Relaxed structures from a DFT study of these cases:
- WCl5 adsorbed on a full inhibitor layer of butanethiol (bound by BuSH → C4H9* + S* + ½ H2; 2.7 per nm²) on bare W(110)
- the reaction WCl5 → WCl4* + Cl* at a full inhibitor layer of butanethiol (bound by BuSH → C4H9* + S* + ½ H2; 2.7 per nm²) on bare W(110)
- the reaction WCl5 → WCl5* (between the inhibitors) at a full inhibitor layer of butanethiol (bound by BuSH → C4H9* + S* + ½ H2; 2.7 per nm²) on bare W(110)
- WCl5 adsorbed on a full inhibitor layer of butanethiol (bound by BuSH → C4H9* + S* + ½ H2; 2.7 per nm²), less one molecule per cell, on bare W(110)

They can include metastable forms and reference structures, such as a clean host or a free molecule. Learned potentials proposed many of the starting structures, and made any amorphous part.

A slab (C16Cl5H36S4W85, net moment 1.8 μB), relaxed in r2SCAN+rVV10 with the first 42 atoms held:
146
Lattice="12.9382 0 0 -5.9863 11.47 0 0 0 27.5" pbc="T T F"
W 3.862 0.273 6
W 11.586 0.819 6
W 6.373 1.365 6
W 1.159 1.912 6
W 8.883 2.458 6
W 3.669 3.004 6
W -1.545 3.55 6
W 6.179 4.096 6
W 0.965 4.643 6
W 8.69 5.189 6
W 3.476 5.735 6
W -1.738 6.281 6
W 5.986 6.827 6
W 0.772 7.374 6
W 8.497 7.92 6
W 3.283 8.466 6
W -1.931 9.012 6
W 5.793 9.558 6
W 0.579 10.104 6
W -4.635 10.651 6
W 3.09 11.197 6
W 0 0 8.235
W 7.724 0.546 8.235
W 2.51 1.092 8.235
W 10.235 1.639 8.235
W 5.021 2.185 8.235
W -0.193 2.731 8.235
W 7.531 3.277 8.235
W 2.317 3.823 8.235
W 10.042 4.37 8.235
W 4.828 4.916 8.235
W -0.386 5.462 8.235
W 7.338 6.008 8.235
W 2.124 6.554 8.235
W -3.09 7.101 8.235
W 4.635 7.647 8.235
W -0.579 8.193 8.235
W 7.145 8.739 8.235
W 1.931 9.285 8.235
W -3.283 9.832 8.235
W 4.441 10.378 8.235
W -0.772 10.924 8.235
W -1.535 3.534 10.409
W 0.575 10.116 10.446
W 3.871 0.265 10.476
W 11.587 0.817 10.472
W 6.37 1.364 10.466
W 1.163 1.904 10.478
W 8.88 2.45 10.478
W 3.669 2.985 10.491
W 6.186 4.106 10.491
W 0.975 4.637 10.461
W 8.705 5.195 10.46
W 3.475 5.754 10.49
W -1.743 6.284 10.496
W 5.969 6.835 10.457
W 0.768 7.371 10.479
W 8.487 7.918 10.486
W 3.266 8.473 10.464
W -1.946 9.003 10.493
W 5.783 9.555 10.477
W -4.629 10.657 10.499
W 3.091 11.203 10.476
W 7.786 0.519 12.649
W -0.201 2.738 12.618
W 7.551 3.25 12.637
W 2.341 3.87 12.639
W 10.061 4.306 12.586
W 4.779 4.885 12.644
W -0.433 5.451 12.642
W 7.135 8.753 12.636
W 1.913 9.244 12.607
W 4.456 10.413 12.646
W -0.775 10.933 12.62
W 2.577 1.08 12.699
W 10.273 1.626 12.703
W 5.076 2.211 12.722
W 7.315 6.062 12.68
W 2.092 6.55 12.704
W -3.125 7.084 12.73
W 4.619 7.702 12.733
W -0.588 8.267 12.651
W -5.951 11.445 12.675
W -3.334 9.788 12.752
C 9.479 0.352 14.394
C 4.381 0.922 14.413
S 1.392 2.466 14.393
S 8.555 4.748 14.368
S 5.654 6.257 14.426
S -1.378 6.847 14.413
C 2.76 7.889 14.388
C -5.062 9.959 14.424
H 10.552 2.332 14.547
H 5.43 2.924 14.535
H 1.624 5.925 14.517
H 2.295 8.891 14.645
H 8.382 0.221 14.666
H 3.312 0.743 14.691
H -2.796 9.79 14.694
H 3.944 10.849 14.745
H -5.631 10.893 14.713
H -1.09 11.449 14.742
H 3.793 8.027 14.788
H 7.199 9.144 14.794
C 10.049 1.505 15.205
C 4.874 2.12 15.199
C 2.031 6.815 15.176
C -3.789 9.902 15.274
H 1.093 7.238 15.541
H 9.229 2.082 15.644
H 4.014 2.692 15.556
H 11.954 0.688 15.737
H -4.032 7.829 15.782
H -3.648 10.86 15.784
H 6.769 1.407 15.905
H 3.567 5.474 15.874
C 11.116 1.186 16.238
H -0.97 3.185 16.225
Cl 0.356 9.751 16.228
C 5.871 1.877 16.321
H 6.662 3.9 16.35
C 2.765 6.086 16.295
C -3.792 8.766 16.296
H 1.329 4.465 16.465
H -2.782 8.657 16.7
C 11.591 2.449 16.942
H 3.232 6.839 16.937
H 10.7 0.473 16.954
H 5.432 1.161 17.023
C 6.214 3.176 17.036
C 1.801 5.223 17.097
H 7.132 9.134 17.06
Cl 3.508 9.548 17.169
C 8.158 9.033 17.425
H 10.772 2.911 17.499
H 5.316 3.631 17.461
H 1.009 5.832 17.541
H -0.545 2.229 17.649
H 6.916 2.999 17.85
H 2.318 4.709 17.908
H -4.52 9.949 17.962
H 8.17 8.214 18.143
W 1.404 10.078 18.229
Cl 8.27 0.627 18.752
Cl -0.666 10.654 19.165
Cl 1.656 8.296 19.572

A slab (C16Cl5H36S4W85, net moment 1.8 μB), relaxed in r2SCAN+rVV10 with the first 42 atoms held:
146
Lattice="12.9382 0 0 -5.9863 11.47 0 0 0 27.5" pbc="T T F"
W 3.862 0.273 6
W 11.586 0.819 6
W 6.373 1.365 6
W 1.159 1.912 6
W 8.883 2.458 6
W 3.669 3.004 6
W -1.545 3.55 6
W 6.179 4.096 6
W 0.965 4.643 6
W 8.69 5.189 6
W 3.476 5.735 6
W -1.738 6.281 6
W 5.986 6.827 6
W 0.772 7.374 6
W 8.497 7.92 6
W 3.283 8.466 6
W -1.931 9.012 6
W 5.793 9.558 6
W 0.579 10.104 6
W -4.635 10.651 6
W 3.09 11.197 6
W 0 0 8.235
W 7.724 0.546 8.235
W 2.51 1.092 8.235
W 10.235 1.639 8.235
W 5.021 2.185 8.235
W -0.193 2.731 8.235
W 7.531 3.277 8.235
W 2.317 3.823 8.235
W 10.042 4.37 8.235
W 4.828 4.916 8.235
W -0.386 5.462 8.235
W 7.338 6.008 8.235
W 2.124 6.554 8.235
W -3.09 7.101 8.235
W 4.635 7.647 8.235
W -0.579 8.193 8.235
W 7.145 8.739 8.235
W 1.931 9.285 8.235
W -3.283 9.832 8.235
W 4.441 10.378 8.235
W -0.772 10.924 8.235
W -1.535 3.534 10.408
W 0.576 10.116 10.446
W 3.871 0.264 10.475
W 11.587 0.817 10.472
W 6.371 1.364 10.466
W 1.162 1.904 10.475
W 8.879 2.451 10.479
W 3.669 2.984 10.491
W 6.187 4.107 10.492
W 0.975 4.637 10.461
W 8.705 5.196 10.46
W 3.475 5.754 10.49
W -1.744 6.285 10.497
W 5.969 6.835 10.456
W 0.768 7.371 10.48
W 8.487 7.918 10.487
W 3.267 8.473 10.465
W -1.946 9.002 10.494
W 5.783 9.556 10.478
W -4.628 10.656 10.499
W 3.092 11.203 10.477
W -0.2 2.739 12.617
W 7.552 3.252 12.638
W 2.339 3.866 12.64
W 10.062 4.307 12.582
W 4.779 4.883 12.643
W -0.432 5.451 12.643
W 7.134 8.755 12.635
W 1.916 9.243 12.609
W 4.457 10.412 12.646
W -0.772 10.932 12.62
W 7.788 0.521 12.65
W 2.577 1.081 12.697
W 10.274 1.627 12.704
W 5.08 2.211 12.723
W 7.313 6.065 12.678
W 2.091 6.549 12.704
W -3.127 7.079 12.735
W 4.62 7.699 12.733
W -0.587 8.268 12.651
W -5.947 11.447 12.676
W -3.332 9.786 12.751
C 9.482 0.353 14.394
C 4.384 0.918 14.411
S 1.388 2.456 14.395
S 8.565 4.764 14.366
S 5.65 6.248 14.426
S -1.373 6.849 14.415
C 2.762 7.886 14.388
C -5.06 9.955 14.424
H 10.547 2.336 14.55
H 5.43 2.922 14.533
H 1.611 5.93 14.515
H 2.3 8.889 14.646
H 8.386 0.219 14.665
H 3.315 0.74 14.689
H -2.794 9.782 14.694
H 3.949 10.85 14.743
H -5.629 10.888 14.716
H -1.087 11.445 14.739
H 3.796 8.023 14.787
H 7.199 9.139 14.789
C 10.051 1.505 15.207
C 4.88 2.115 15.198
C 2.03 6.815 15.175
C -3.788 9.894 15.274
H 1.095 7.242 15.544
H 4.022 2.686 15.562
H 11.961 0.697 15.729
H 9.229 2.076 15.65
H -4.033 7.82 15.778
H -3.646 10.85 15.787
H 6.775 1.387 15.887
H 3.555 5.457 15.861
C 11.122 1.186 16.236
H -0.98 3.19 16.233
Cl 0.369 9.752 16.238
C 5.886 1.869 16.311
H 6.699 3.882 16.315
C 2.761 6.075 16.288
C -3.792 8.755 16.294
H 1.298 4.477 16.45
H -2.782 8.645 16.698
H 10.712 0.465 16.947
C 11.59 2.447 16.946
H 3.237 6.819 16.933
H 5.448 1.161 17.022
C 6.252 3.168 17.012
C 1.79 5.217 17.088
H 7.133 9.124 17.058
Cl 3.525 9.532 17.17
H 5.366 3.637 17.447
C 8.158 9.022 17.423
H 10.77 2.899 17.509
H -0.542 2.228 17.648
H 1.015 5.832 17.551
H 6.963 2.989 17.818
H 2.308 4.68 17.884
H -4.519 9.935 17.963
H 8.169 8.2 18.139
W 1.428 10.084 18.233
Cl 8.307 0.632 18.737
Cl -0.633 10.678 19.177
Cl 1.675 8.311 19.589

A slab (C16Cl5H36S4W85, net moment 0.4 μB), relaxed in r2SCAN+rVV10 with the first 42 atoms held:
146
Lattice="12.9382 0 0 -5.9863 11.47 0 0 0 27.5" pbc="T T F"
W 3.862 0.273 6
W 11.586 0.819 6
W 6.373 1.365 6
W 1.159 1.912 6
W 8.883 2.458 6
W 3.669 3.004 6
W -1.545 3.55 6
W 6.179 4.096 6
W 0.965 4.643 6
W 8.69 5.189 6
W 3.476 5.735 6
W -1.738 6.281 6
W 5.986 6.827 6
W 0.772 7.374 6
W 8.497 7.92 6
W 3.283 8.466 6
W -1.931 9.012 6
W 5.793 9.558 6
W 0.579 10.104 6
W -4.635 10.651 6
W 3.09 11.197 6
W 0 0 8.235
W 7.724 0.546 8.235
W 2.51 1.092 8.235
W 10.235 1.639 8.235
W 5.021 2.185 8.235
W -0.193 2.731 8.235
W 7.531 3.277 8.235
W 2.317 3.823 8.235
W 10.042 4.37 8.235
W 4.828 4.916 8.235
W -0.386 5.462 8.235
W 7.338 6.008 8.235
W 2.124 6.554 8.235
W -3.09 7.101 8.235
W 4.635 7.647 8.235
W -0.579 8.193 8.235
W 7.145 8.739 8.235
W 1.931 9.285 8.235
W -3.283 9.832 8.235
W 4.441 10.378 8.235
W -0.772 10.924 8.235
W -1.513 3.531 10.4
W 8.713 5.174 10.424
W 5.966 6.834 10.403
W 3.262 8.482 10.446
W 0.565 10.108 10.433
W 3.875 0.269 10.467
W 11.588 0.803 10.501
W 6.376 1.388 10.47
W 1.178 1.899 10.484
W 8.884 2.459 10.479
W 3.678 3.024 10.523
W 6.171 4.089 10.492
W 0.982 4.643 10.471
W 3.47 5.739 10.508
W -1.728 6.296 10.499
W 0.775 7.377 10.506
W 8.488 7.92 10.477
W -1.947 9.002 10.486
W 5.775 9.558 10.504
W -4.643 10.638 10.502
W 3.095 11.203 10.476
W 10.125 4.3 12.549
W 7.743 0.563 12.578
W 2.525 1.073 12.613
W -0.216 2.799 12.603
W 7.323 5.984 12.561
W 7.129 8.658 12.626
W 1.919 9.356 12.638
W -0.824 10.987 12.579
W 10.226 1.63 12.718
W 7.581 3.304 12.729
W 2.38 3.832 12.742
W 4.829 4.964 12.657
W -0.372 5.438 12.672
W -3.09 7.025 12.722
W 4.563 7.653 12.683
W -0.577 8.256 12.694
W -5.979 11.456 12.713
W 5.035 2.172 12.796
W 2.143 6.59 12.774
W -3.358 9.785 12.753
W 4.426 10.321 12.807
S 0.911 1.634 14.344
S 8.733 5.123 14.307
S 6.1 6.941 14.331
C 8.544 1.754 14.356
S -1.383 6.767 14.412
C -4.976 9.883 14.4
C 4.006 3.77 14.466
C 4.804 0.768 14.642
H 4.811 2.994 14.644
H -1.192 11.107 14.584
H 7.934 0.865 14.675
H 10.79 1.823 14.656
H 7.89 2.623 14.685
H 4.585 4.697 14.74
H 7.293 9.06 14.741
Cl 0.607 9.271 14.712
H -2.745 9.69 14.729
H -5.563 10.778 14.719
H 3.75 0.907 14.937
W 3.052 8.582 14.988
C 9.794 1.749 15.235
Cl 1.85 6.512 15.24
Cl 4.865 10.252 15.174
C -3.735 9.831 15.29
H 2.092 4.011 15.528
H 9.85 0.77 15.7
C 3.072 3.546 15.68
H -3.893 7.739 15.726
H 6.597 0.476 15.829
H 2.882 2.477 15.767
H -3.6 10.79 15.797
C 5.667 1.046 15.889
H 10.18 3.78 15.898
H 5.954 2.103 15.956
C 9.944 2.806 16.328
C -3.805 8.674 16.29
Cl 4.447 7.55 16.644
H -1.672 8.581 16.702
H -0.937 2.302 16.787
H 8.985 2.906 16.849
H 3.881 5.12 16.905
H 8.201 8.783 16.854
Cl 2.368 9.965 16.924
C 3.66 4.054 16.991
C 4.979 0.632 17.186
H 4.614 3.547 17.172
C -2.622 8.615 17.241
H -1.18 11.022 17.153
H 3.992 1.107 17.252
C 11.041 2.397 17.302
H 10.814 1.437 17.771
H -2.676 7.721 17.863
H -2.606 9.482 17.904
H 1.77 4.363 17.998
H 11.16 3.143 18.09
C 2.704 3.815 18.15
H 2.455 2.755 18.254
H 6.782 0.484 18.371
C 5.811 0.98 18.413
H 5.982 2.058 18.478
H 3.137 4.152 19.093
H 5.313 0.668 19.333

A slab (C16Cl5H36S4W85, net moment 0.7 μB), relaxed in r2SCAN+rVV10 with the first 42 atoms held:
146
Lattice="12.9382 0 0 -5.9863 11.47 0 0 0 27.5" pbc="T T F"
W 3.862 0.273 6
W 11.586 0.819 6
W 6.373 1.365 6
W 1.159 1.912 6
W 8.883 2.458 6
W 3.669 3.004 6
W -1.545 3.55 6
W 6.179 4.096 6
W 0.965 4.643 6
W 8.69 5.189 6
W 3.476 5.735 6
W -1.738 6.281 6
W 5.986 6.827 6
W 0.772 7.374 6
W 8.497 7.92 6
W 3.283 8.466 6
W -1.931 9.012 6
W 5.793 9.558 6
W 0.579 10.104 6
W -4.635 10.651 6
W 3.09 11.197 6
W 0 0 8.235
W 7.724 0.546 8.235
W 2.51 1.092 8.235
W 10.235 1.639 8.235
W 5.021 2.185 8.235
W -0.193 2.731 8.235
W 7.531 3.277 8.235
W 2.317 3.823 8.235
W 10.042 4.37 8.235
W 4.828 4.916 8.235
W -0.386 5.462 8.235
W 7.338 6.008 8.235
W 2.124 6.554 8.235
W -3.09 7.101 8.235
W 4.635 7.647 8.235
W -0.579 8.193 8.235
W 7.145 8.739 8.235
W 1.931 9.285 8.235
W -3.283 9.832 8.235
W 4.441 10.378 8.235
W -0.772 10.924 8.235
W -1.522 3.536 10.404
W 8.696 5.18 10.448
W 5.977 6.83 10.395
W 3.26 8.489 10.439
W 3.877 0.272 10.455
W 11.594 0.81 10.497
W 6.37 1.378 10.49
W 1.174 1.903 10.476
W 8.881 2.461 10.484
W 3.675 3.021 10.51
W 6.174 4.088 10.488
W 0.982 4.643 10.469
W 3.463 5.734 10.483
W -1.739 6.287 10.491
W 0.778 7.377 10.507
W 8.489 7.919 10.483
W -1.936 9.01 10.488
W 5.783 9.566 10.494
W 0.574 10.104 10.456
W -4.638 10.641 10.497
W 3.096 11.206 10.486
W 7.77 0.566 12.599
W 2.544 1.075 12.584
W -0.227 2.799 12.603
W 10.117 4.306 12.566
W 4.802 4.934 12.615
W 7.261 6.01 12.618
W 4.6 7.64 12.59
W -0.613 8.212 12.629
W 7.154 8.68 12.636
W 0.02 0.01 12.702
W 10.232 1.642 12.721
W 7.567 3.315 12.734
W 2.366 3.833 12.739
W -0.361 5.435 12.661
W -3.101 7.018 12.725
W 1.963 9.337 12.698
W -3.328 9.796 12.739
W -0.793 11.004 12.687
W 5.048 2.154 12.796
W 2.155 6.602 12.775
W 4.442 10.338 12.783
S 0.967 1.682 14.33
S 8.708 5.144 14.32
C 8.547 1.754 14.378
S -1.357 6.743 14.404
S 6.053 7.17 14.421
C -4.856 9.899 14.4
C 4.015 3.847 14.471
Cl 0.222 9.531 14.467
H 10.803 1.818 14.65
C 4.713 0.87 14.694
H 7.943 0.865 14.704
H 7.905 2.624 14.713
H 4.816 3.08 14.662
H 4.6 4.782 14.705
H 7.391 9.089 14.726
H -2.655 9.568 14.712
H -5.394 10.806 14.734
H -1.466 11.245 14.689
W 3.642 8.472 14.932
H 3.69 1.178 14.963
C 9.809 1.732 15.235
Cl 1.996 6.706 15.243
Cl 5.149 10.329 15.158
C -3.617 9.781 15.287
H 2.127 4.192 15.547
H 9.867 0.741 15.681
C 3.086 3.687 15.697
H 6.529 0.5 15.809
H 2.853 2.63 15.825
H -3.857 7.701 15.75
H -3.427 10.736 15.783
C 5.624 1.104 15.908
H 10.153 3.762 15.912
H 5.957 2.148 15.967
C 9.968 2.776 16.337
C -3.745 8.641 16.301
Cl 2.328 9.972 16.35
H -0.88 2.346 16.716
H -1.62 8.492 16.744
H 4.01 5.259 16.847
H 9.026 2.834 16.894
H 8.258 8.791 16.851
C 3.729 4.212 16.978
Cl 4.45 7.765 17.102
C 4.968 0.715 17.229
H 4.656 3.656 17.164
H -1.265 11.119 17.19
H 4.02 1.252 17.348
C 11.114 2.394 17.266
C -2.576 8.559 17.269
H 10.941 1.418 17.725
H -2.665 7.675 17.902
H -2.546 9.433 17.922
H 1.881 4.671 18
H 11.232 3.13 18.062
C 2.787 4.083 18.165
H 6.817 0.433 18.316
H 2.488 3.044 18.332
C 5.881 0.986 18.417
H 6.123 2.05 18.488
H 3.257 4.45 19.078
H 5.414 0.689 19.357

A slab (C12Cl5H27S3W85, net moment 0.7 μB), relaxed in r2SCAN+rVV10 with the first 42 atoms held:
132
Lattice="12.9382 0 0 -5.9863 11.47 0 0 0 25" pbc="T T F"
W 3.862 0.273 6
W 11.586 0.819 6
W 6.373 1.365 6
W 1.159 1.912 6
W 8.883 2.458 6
W 3.669 3.004 6
W -1.545 3.55 6
W 6.179 4.096 6
W 0.965 4.643 6
W 8.69 5.189 6
W 3.476 5.735 6
W -1.738 6.281 6
W 5.986 6.827 6
W 0.772 7.374 6
W 8.497 7.92 6
W 3.283 8.466 6
W -1.931 9.012 6
W 5.793 9.558 6
W 0.579 10.104 6
W -4.635 10.651 6
W 3.09 11.197 6
W 0 0 8.235
W 7.724 0.546 8.235
W 2.51 1.092 8.235
W 10.235 1.639 8.235
W 5.021 2.185 8.235
W -0.193 2.731 8.235
W 7.531 3.277 8.235
W 2.317 3.823 8.235
W 10.042 4.37 8.235
W 4.828 4.916 8.235
W -0.386 5.462 8.235
W 7.338 6.008 8.235
W 2.124 6.554 8.235
W -3.09 7.101 8.235
W 4.635 7.647 8.235
W -0.579 8.193 8.235
W 7.145 8.739 8.235
W 1.931 9.285 8.235
W -3.283 9.832 8.235
W 4.441 10.378 8.235
W -0.772 10.924 8.235
W 3.873 0.251 10.436
W -1.548 3.541 10.403
W 0.966 4.633 10.449
W 5.97 6.845 10.43
W 0.588 10.108 10.443
W 11.596 0.812 10.472
W 6.377 1.369 10.491
W 1.173 1.906 10.459
W 8.867 2.448 10.492
W 3.662 3.007 10.495
W 6.174 4.092 10.507
W 8.671 5.187 10.486
W 3.463 5.73 10.487
W -1.75 6.285 10.501
W 0.772 7.362 10.485
W 8.498 7.927 10.504
W 3.275 8.467 10.466
W -1.939 8.992 10.508
W 5.796 9.551 10.456
W -4.633 10.639 10.49
W 3.097 11.208 10.469
W 0.018 0.039 12.635
W 2.551 0.996 12.593
W -0.24 2.786 12.595
W 10.051 4.264 12.588
W 4.836 4.978 12.627
W -0.414 5.416 12.636
W 7.237 6.04 12.64
W 1.928 9.227 12.611
W 4.47 10.429 12.613
W 7.748 0.479 12.712
W 10.251 1.626 12.699
W 4.988 2.138 12.704
W 2.302 3.788 12.679
W 2.121 6.553 12.699
W 4.613 7.68 12.659
W -0.564 8.197 12.677
W 7.124 8.733 12.666
W -0.761 10.933 12.663
W 7.533 3.308 12.802
W -3.115 7.013 12.753
W -3.36 9.784 12.822
C 9.549 0.311 14.335
S 1.121 1.83 14.315
S 8.722 5.245 14.337
S -1.278 6.743 14.425
C 2.861 7.901 14.375
Cl 4.025 3.732 14.522
H 8.453 0.206 14.628
H 10.731 2.187 14.61
H 2.442 8.918 14.648
H 7.11 9.189 14.599
H 3.979 10.764 14.634
H 1.827 5.932 14.657
H 3.947 7.989 14.691
C -4.705 9.431 14.675
Cl -1.532 9.935 14.797
W 5.8 0.615 14.893
H -4.791 10.463 15.047
C 10.173 1.373 15.219
C 2.174 6.862 15.248
Cl 7.026 2.719 15.274
H -3.613 7.717 15.501
H 1.228 7.27 15.613
H 11.985 0.317 15.675
H 9.389 1.947 15.715
C -4.241 8.542 15.846
H 3.982 5.975 16.003
H 6.913 7.36 15.962
C 11.199 0.856 16.216
Cl 4.169 1.272 16.442
H -0.699 2.748 16.423
C 3.02 6.321 16.393
Cl 1.224 10.943 16.438
H 2.058 4.376 16.501
H -3.61 9.144 16.508
C 7.533 7.96 16.643
H 10.694 0.124 16.856
H 6.894 8.777 17.002
C 11.79 1.978 17.056
H 3.238 7.163 17.06
C 2.311 5.213 17.157
H 8.621 6.275 17.452
H 1.382 5.579 17.602
H -0.371 1.604 17.724
H 11.018 2.453 17.664
C 7.999 7.1 17.808
H 2.94 4.822 17.958
H 7.155 6.671 18.35
H 8.592 7.684 18.515

A slab (C12Cl5H27S3W85, net moment 0.6 μB), relaxed in r2SCAN+rVV10 with the first 42 atoms held:
132
Lattice="12.9382 0 0 -5.9863 11.47 0 0 0 25" pbc="T T F"
W 3.862 0.273 6
W 11.586 0.819 6
W 6.373 1.365 6
W 1.159 1.912 6
W 8.883 2.458 6
W 3.669 3.004 6
W -1.545 3.55 6
W 6.179 4.096 6
W 0.965 4.643 6
W 8.69 5.189 6
W 3.476 5.735 6
W -1.738 6.281 6
W 5.986 6.827 6
W 0.772 7.374 6
W 8.497 7.92 6
W 3.283 8.466 6
W -1.931 9.012 6
W 5.793 9.558 6
W 0.579 10.104 6
W -4.635 10.651 6
W 3.09 11.197 6
W 0 0 8.235
W 7.724 0.546 8.235
W 2.51 1.092 8.235
W 10.235 1.639 8.235
W 5.021 2.185 8.235
W -0.193 2.731 8.235
W 7.531 3.277 8.235
W 2.317 3.823 8.235
W 10.042 4.37 8.235
W 4.828 4.916 8.235
W -0.386 5.462 8.235
W 7.338 6.008 8.235
W 2.124 6.554 8.235
W -3.09 7.101 8.235
W 4.635 7.647 8.235
W -0.579 8.193 8.235
W 7.145 8.739 8.235
W 1.931 9.285 8.235
W -3.283 9.832 8.235
W 4.441 10.378 8.235
W -0.772 10.924 8.235
W -1.534 3.544 10.421
W 5.961 6.828 10.43
W 5.795 9.555 10.441
W 0.575 10.114 10.434
W 3.864 0.253 10.467
W 11.598 0.817 10.481
W 6.392 1.374 10.453
W 1.18 1.914 10.5
W 8.882 2.462 10.486
W 3.675 3.019 10.508
W 6.181 4.091 10.499
W 0.98 4.637 10.48
W 8.673 5.183 10.49
W 3.459 5.738 10.486
W -1.744 6.275 10.498
W 0.767 7.374 10.488
W 8.491 7.92 10.467
W 3.273 8.466 10.461
W -1.948 8.998 10.486
W -4.62 10.654 10.492
W 3.096 11.208 10.47
W 7.775 0.506 12.611
W 5.056 2.18 12.618
W -0.187 2.768 12.627
W 10.073 4.261 12.608
W 7.293 6.056 12.615
W 4.607 7.743 12.615
W -0.571 8.27 12.647
W 7.119 8.693 12.607
W 1.906 9.261 12.615
W 4.461 10.441 12.624
W -0.769 10.893 12.603
W 2.544 1.059 12.695
W 10.256 1.632 12.709
W 4.828 4.954 12.734
W -0.402 5.431 12.664
W 2.122 6.6 12.706
W -3.097 7.036 12.724
W -3.332 9.768 12.737
W 6.943 11.43 12.679
W 7.539 3.287 12.802
W 2.38 3.899 12.784
S 8.792 5.328 14.337
C 2.898 7.979 14.349
C 9.453 0.338 14.389
S 0.791 1.448 14.362
S -1.303 6.883 14.412
C -4.951 9.624 14.496
H 2.467 9.01 14.587
H 8.373 0.231 14.696
Cl 4.353 0.9 14.735
H 10.8 2.105 14.67
H 1.525 6.284 14.732
H 3.976 8.103 14.663
H 7.342 8.733 14.742
H -2.697 9.805 14.677
H 3.914 10.802 14.663
W 4.744 3.379 14.893
H 7.437 10.488 14.891
Cl 5.349 5.691 15.129
Cl 7.091 2.778 15.226
C 10.122 1.393 15.264
Cl 2.419 3.819 15.279
C 2.228 6.99 15.286
C -3.643 9.485 15.259
H -3.444 8.431 15.464
H 9.371 2.064 15.68
H 2.978 6.333 15.72
H 11.765 0.183 15.941
H 0.615 8.264 15.929
H -3.692 11.361 16.333
C 11.002 0.836 16.377
C 1.388 7.636 16.383
H -0.679 2.591 16.58
C -3.569 10.297 16.554
H -1.402 10.28 16.686
H 0.116 5.923 16.767
H 2.05 8.304 16.948
H 10.369 0.204 17.011
C 11.643 1.94 17.204
H -4.427 10.005 17.17
Cl 4.754 3.133 17.315
C 0.774 6.602 17.315
C -2.271 10.043 17.306
H -2.191 8.993 17.598
H 10.881 2.557 17.685
H 1.549 6 17.795
H -0.654 1.526 17.984
H 0.183 7.082 18.096
H -2.211 10.656 18.205

A slab (C12H27S3W84), relaxed in r2SCAN+rVV10 with the first 42 atoms held:
126
Lattice="12.9382 0 0 -5.9863 11.47 0 0 0 25" pbc="T T F"
W 3.862 0.273 6
W 11.586 0.819 6
W 6.373 1.365 6
W 1.159 1.912 6
W 8.883 2.458 6
W 3.669 3.004 6
W -1.545 3.55 6
W 6.179 4.096 6
W 0.965 4.643 6
W 8.69 5.189 6
W 3.476 5.735 6
W -1.738 6.281 6
W 5.986 6.827 6
W 0.772 7.374 6
W 8.497 7.92 6
W 3.283 8.466 6
W -1.931 9.012 6
W 5.793 9.558 6
W 0.579 10.104 6
W -4.635 10.651 6
W 3.09 11.197 6
W 0 0 8.235
W 7.724 0.546 8.235
W 2.51 1.092 8.235
W 10.235 1.639 8.235
W 5.021 2.185 8.235
W -0.193 2.731 8.235
W 7.531 3.277 8.235
W 2.317 3.823 8.235
W 10.042 4.37 8.235
W 4.828 4.916 8.235
W -0.386 5.462 8.235
W 7.338 6.008 8.235
W 2.124 6.554 8.235
W -3.09 7.101 8.235
W 4.635 7.647 8.235
W -0.579 8.193 8.235
W 7.145 8.739 8.235
W 1.931 9.285 8.235
W -3.283 9.832 8.235
W 4.441 10.378 8.235
W -0.772 10.924 8.235
W -1.543 3.551 10.413
W 5.969 6.839 10.43
W 3.88 0.247 10.451
W 11.594 0.824 10.475
W 6.381 1.375 10.467
W 1.168 1.899 10.471
W 8.875 2.46 10.485
W 3.669 2.995 10.476
W 6.178 4.106 10.484
W 0.974 4.632 10.473
W 8.679 5.202 10.481
W 3.468 5.731 10.486
W -1.749 6.279 10.505
W 0.775 7.366 10.494
W 8.489 7.925 10.483
W 3.276 8.466 10.477
W -1.946 8.99 10.49
W 5.802 9.57 10.471
W 0.582 10.114 10.463
W -4.628 10.659 10.499
W 3.093 11.199 10.48
W 2.617 1.087 12.621
W 5.066 2.189 12.625
W -0.263 2.773 12.614
W 10.07 4.271 12.624
W 4.802 4.878 12.615
W 7.262 6.053 12.648
W 4.63 7.682 12.644
W 7.123 8.714 12.625
W 4.47 10.442 12.638
W -0.742 10.926 12.589
W 0.057 0.026 12.731
W 7.771 0.535 12.681
W 10.249 1.63 12.658
W 7.519 3.291 12.688
W 2.331 3.807 12.66
W -0.416 5.455 12.66
W 2.135 6.529 12.729
W -3.138 7.071 12.732
W -0.57 8.246 12.663
W 1.915 9.222 12.652
W -3.309 9.815 12.745
S 1.229 2.034 14.348
C 9.514 0.381 14.408
S 8.544 4.943 14.364
S -1.377 6.849 14.422
C 2.971 7.831 14.381
C -5.023 9.955 14.397
H 8.401 0.232 14.633
H 3.929 10.801 14.629
H 1.709 6.002 14.687
H 4.064 7.96 14.662
H 2.521 8.833 14.67
H -2.751 9.963 14.669
H 7.258 10.829 14.705
H 7.307 9.077 14.75
C -3.753 10.026 15.244
C 2.368 6.753 15.27
H 9.837 2.303 15.385
H 11.118 1.131 15.647
C 10.031 1.242 15.582
H 3.164 6.114 15.661
H -3.67 11.027 15.679
H -3.737 7.966 15.846
H 0.705 7.921 15.94
C -3.651 8.949 16.319
C 1.472 7.279 16.383
H -1.491 8.964 16.437
H 0.225 5.518 16.547
H 8.298 0.988 16.826
C 9.383 0.865 16.913
H 2.086 7.916 17.031
H -4.511 9.058 16.989
C -2.352 9.054 17.103
H 3.576 11.271 17.111
C 0.833 6.16 17.189
H -2.281 10.014 17.619
H 1.593 5.537 17.667
H -2.28 8.261 17.849
H 9.719 2.772 17.878
H 0.184 6.559 17.969
C 9.913 1.712 18.06
H 10.992 1.588 18.172
H 9.443 1.443 19.007
